Relaxed structures: Y2AlAs3

In Y2AlAs3, every Y atom was replaced by Sc, La or Lu. Each began in the structure of Y2AlAs3, and the atoms and the lattice relaxed within its symmetry.

Sc2AlAs3 (P-6m2), unstable to distortion according to a learned potential, relaxed in PBEsol (VASP):
{"group": "P-6m2", "cell": {"a": 3.784, "c": 9.556}, "sites": [["Al", "1f", "2/3", "1/3", 0.5], ["As", "1a", 0, 0, 0], ["As", "2h", "1/3", "2/3", 0.3386], ["Sc", "2i", "2/3", "1/3", 0.1715]]}

La2AlAs3 (P-6m2), held on the lattice of Y2AlAs3, relaxed in PBEsol (VASP):
{"group": "P-6m2", "cell": {"a": 3.924, "c": 10.104}, "sites": [["Al", "1f", "2/3", "1/3", 0.5], ["As", "1a", 0, 0, 0], ["As", "2h", "1/3", "2/3", 0.3646], ["La", "2i", "2/3", "1/3", 0.1837]]}
